Relaxed structures: R-3m NaRhO2(0001) on R-3c RhF3(01-12)

6 cells of NaRhO2(0001) on 2 of RhF3(01-12), with [1-100] along [01-1-1]; the film is strained by +3.7% and −1.5% in the plane and −0.8% along its normal. The learned potential PET-MAD placed the film on the substrate, for up to three pairs of terminations. DFT then relaxed up to 6 Å on each side of the interface, with the rest of the substrate held and the rest of the film rigid, and the same atoms of each slab alone.

The interface (84 F, 24 Na, 48 O and 52 Rh atoms), relaxed in r2SCAN+rVV10:
208
Lattice="0 5.3081 0 -9.6742 0 0 0 0 60.48" pbc="T T F"
F -5.711 2.93 7.365
F -0.874 2.93 7.365
F -8.956 1.021 8.394
F -4.119 1.021 8.394
F -8.189 3.679 8.405
F -3.352 3.679 8.405
Rh -7.36 0.04 9.06
Rh -2.523 0.04 9.06
Rh -4.934 2.705 9.057
Rh -0.097 2.705 9.057
F -6.534 1.742 9.679
F -1.697 1.742 9.679
F -5.718 4.407 9.666
F -0.881 4.407 9.666
F -8.874 2.485 10.863
F -4.037 2.485 10.863
F -8.113 5.141 10.864
F -3.275 5.141 10.864
F -5.63 0.551 12.028
F -0.792 0.551 12.028
F -6.456 3.203 12.032
F -1.618 3.203 12.032
Rh -9.671 2.254 12.645
Rh -4.833 2.254 12.645
Rh -7.252 4.909 12.639
Rh -2.415 4.909 12.639
F -8.047 1.304 13.259
F -3.21 1.304 13.259
F -8.883 3.958 13.259
F -4.046 3.958 13.259
F -5.673 2.025 14.424
F -0.836 2.025 14.424
F -6.42 4.679 14.424
F -1.583 4.679 14.424
F -8.883 0.093 15.59
F -4.046 0.093 15.59
F -8.047 2.747 15.59
F -3.21 2.747 15.59
Rh -4.837 1.8 16.206
Rh 0 1.8 16.206
Rh -7.256 4.454 16.206
Rh -2.418 4.454 16.206
F -6.464 0.854 16.821
F -1.627 0.854 16.821
F -5.629 3.508 16.821
F -0.791 3.508 16.821
F -8.838 1.575 17.987
F -4.001 1.575 17.987
F -8.091 4.229 17.987
F -3.254 4.229 17.987
F -6.464 2.296 19.152
F -1.627 2.296 19.152
F -5.629 4.951 19.152
F -0.791 4.951 19.152
Rh -4.837 1.35 19.768
Rh 0 1.35 19.768
Rh -7.256 4.004 19.768
Rh -2.418 4.004 19.768
F -8.047 0.404 20.383
F -3.21 0.404 20.383
F -8.883 3.058 20.383
F -4.046 3.058 20.383
F -5.673 1.125 21.549
F -0.836 1.125 21.549
F -6.42 3.779 21.549
F -1.583 3.779 21.549
F -8.047 1.846 22.715
F -3.21 1.846 22.715
F -8.883 4.5 22.715
F -4.046 4.5 22.715
Rh -4.837 0.9 23.33
Rh 0 0.9 23.33
Rh -7.256 3.554 23.33
Rh -2.418 3.554 23.33
F -5.629 2.608 23.946
F -0.791 2.608 23.946
F -6.464 5.262 23.946
F -1.627 5.262 23.946
F -8.838 0.675 25.112
F -4.001 0.675 25.112
F -8.091 3.329 25.112
F -3.254 3.329 25.112
F -6.464 1.396 26.277
F -1.627 1.396 26.277
F -5.629 4.05 26.277
F -0.791 4.05 26.277
Rh -4.837 0.448 26.885
Rh 0 0.446 26.906
Rh -7.249 3.102 26.89
Rh -2.411 3.101 26.897
F -8.866 2.148 27.517
F -4.033 2.146 27.506
F -8.054 4.798 27.52
F -3.213 4.806 27.509
F -6.411 2.881 28.631
F -5.674 0.225 28.658
F -0.809 0.231 28.724
F -1.58 2.883 28.656
F -4.048 3.559 29.83
F -8.052 0.898 29.874
F -3.196 0.905 29.864
F -8.911 3.562 29.903
Rh -4.824 5.265 30.43
Rh -7.265 2.608 30.498
Rh -2.45 2.618 30.531
Rh -9.642 5.274 30.529
F -6.424 4.305 31.144
F -5.671 1.604 31.204
F -0.857 1.615 31.341
F -1.538 4.26 31.319
F -4.141 5.024 32.233
F -8.843 5.009 32.298
Na -9.609 3.02 33.018
Na -6.215 0.14 33.112
Na -2.275 0.069 33.209
O -2.436 1.715 34.838
O -0.841 4.362 34.826
O -8.884 1.745 34.866
O -5.675 1.706 34.865
O -7.27 4.382 34.878
O -4.047 4.379 34.897
Rh -7.282 0.87 35.809
Rh -4.056 0.862 35.792
Rh -0.822 0.864 35.787
Rh -8.883 3.527 35.809
Rh -5.663 3.51 35.789
Rh -2.445 3.506 35.791
O -8.898 0.015 36.814
O -5.665 0.001 36.803
O -2.434 0 36.792
O -7.274 2.671 36.81
O -4.054 2.652 36.806
O -0.827 2.655 36.795
Na -8.893 1.79 38.311
Na -5.665 1.787 38.312
Na -2.439 1.783 38.306
Na -7.28 4.445 38.313
Na -4.051 4.439 38.306
Na -0.829 4.441 38.307
O -7.278 0.916 39.814
O -4.053 0.916 39.814
O -0.829 0.916 39.814
O -8.891 3.57 39.814
O -5.666 3.57 39.814
O -2.441 3.57 39.814
Rh -8.89 0.056 40.824
Rh -5.666 0.056 40.824
Rh -2.441 0.056 40.824
Rh -7.278 2.71 40.824
Rh -4.053 2.71 40.824
Rh -0.829 2.71 40.824
O -8.89 1.848 41.834
O -5.665 1.848 41.834
O -2.441 1.848 41.834
O -7.278 4.502 41.834
O -4.053 4.502 41.834
O -0.828 4.502 41.834
Na -7.278 0.94 43.328
Na -4.053 0.94 43.328
Na -0.829 0.94 43.328
Na -8.89 3.594 43.328
Na -5.666 3.594 43.328
Na -2.441 3.594 43.328
O -8.891 0.032 44.823
O -5.666 0.032 44.823
O -2.441 0.032 44.823
O -7.278 2.686 44.823
O -4.053 2.686 44.823
O -0.829 2.686 44.823
Rh -8.89 1.825 45.833
Rh -5.666 1.825 45.833
Rh -2.441 1.825 45.833
Rh -7.278 4.479 45.833
Rh -4.053 4.479 45.833
Rh -0.829 4.479 45.833
O -7.278 0.963 46.843
O -4.053 0.963 46.843
O -0.828 0.963 46.843
O -8.89 3.618 46.843
O -5.665 3.618 46.843
O -2.441 3.618 46.843
Na -8.887 0.088 48.321
Na -5.662 0.088 48.321
Na -2.437 0.088 48.321
Na -7.276 2.743 48.325
Na -4.051 2.743 48.325
Na -0.826 2.743 48.325
O -8.892 1.851 49.805
O -5.667 1.851 49.805
O -2.442 1.851 49.805
O -7.278 4.535 49.796
O -4.053 4.535 49.796
O -0.829 4.535 49.796
Rh -7.278 1.02 50.837
Rh -4.053 1.02 50.837
Rh -0.828 1.02 50.837
Rh -8.89 3.655 50.797
Rh -5.665 3.655 50.797
Rh -2.441 3.655 50.797
O -7.277 2.816 51.802
O -4.053 2.816 51.802
O -0.828 2.816 51.802
O -8.89 0.144 51.85
O -5.665 0.144 51.85
O -2.441 0.144 51.85
Na -7.274 4.577 53.121
Na -4.049 4.577 53.121
Na -0.825 4.577 53.121

The strained slab of R-3m NaRhO2(0001) alone (24 Na, 48 O and 24 Rh atoms), relaxed in r2SCAN+rVV10:
96
Lattice="0 5.3081 0 -9.6742 0 0 0 0 33.6" pbc="T T F"
Na -0.612 2.589 6.983
Na -2.483 5.226 7.006
Na -5.839 5.255 6.991
O -2.405 1.728 8.237
O -4.089 4.382 8.249
O -8.874 1.714 8.343
O -5.687 1.722 8.309
O -7.296 4.379 8.339
O -0.832 4.375 8.264
Rh -7.287 0.868 9.309
Rh -4.069 0.875 9.27
Rh -0.816 0.861 9.295
Rh -8.879 3.523 9.299
Rh -5.681 3.511 9.282
Rh -2.453 3.513 9.269
O -8.905 0.009 10.32
O -5.647 0.012 10.295
O -7.282 2.678 10.316
O -4.047 2.659 10.281
O -0.85 2.66 10.29
O -2.454 5.303 10.277
Na -8.897 1.795 11.804
Na -5.667 1.793 11.799
Na -2.449 1.782 11.794
Na -4.056 4.442 11.793
Na -0.839 4.441 11.799
Na -7.279 4.453 11.804
O -7.283 0.92 13.3
O -4.059 0.92 13.3
O -0.834 0.92 13.3
O -8.896 3.574 13.3
O -5.671 3.574 13.3
O -2.446 3.574 13.3
Rh -8.895 0.059 14.31
Rh -5.671 0.059 14.31
Rh -2.446 0.059 14.31
Rh -7.283 2.713 14.31
Rh -4.058 2.713 14.31
Rh -0.834 2.713 14.31
O -8.895 1.852 15.32
O -5.67 1.852 15.32
O -2.446 1.852 15.32
O -7.283 4.506 15.32
O -4.058 4.506 15.32
O -0.833 4.506 15.32
Na -7.283 0.944 16.814
Na -4.058 0.944 16.814
Na -0.834 0.944 16.814
Na -8.896 3.598 16.814
Na -5.671 3.598 16.814
Na -2.446 3.598 16.814
O -8.896 0.035 18.309
O -5.671 0.035 18.309
O -2.446 0.035 18.309
O -7.283 2.689 18.309
O -4.059 2.689 18.309
O -0.834 2.689 18.309
Rh -8.895 1.829 19.319
Rh -5.671 1.829 19.319
Rh -2.446 1.829 19.319
Rh -7.283 4.483 19.319
Rh -4.058 4.483 19.319
Rh -0.834 4.483 19.319
O -7.283 0.967 20.33
O -4.058 0.967 20.33
O -0.833 0.967 20.33
O -8.895 3.621 20.33
O -5.67 3.621 20.33
O -2.446 3.621 20.33
Na -8.892 0.092 21.807
Na -5.667 0.092 21.807
Na -2.442 0.092 21.807
Na -7.281 2.746 21.811
Na -4.056 2.746 21.811
Na -0.832 2.746 21.811
O -8.897 1.855 23.291
O -5.672 1.855 23.291
O -2.447 1.855 23.291
O -7.283 4.539 23.282
O -4.059 4.539 23.282
O -0.834 4.539 23.282
Rh -7.283 1.024 24.323
Rh -4.058 1.024 24.323
Rh -0.833 1.024 24.323
Rh -8.895 3.659 24.283
Rh -5.67 3.659 24.283
Rh -2.446 3.659 24.283
O -8.895 0.148 25.337
O -5.67 0.148 25.337
O -2.446 0.148 25.337
O -7.282 2.82 25.288
O -4.058 2.82 25.288
O -0.833 2.82 25.288
Na -7.279 4.581 26.607
Na -4.054 4.581 26.607
Na -0.83 4.581 26.607
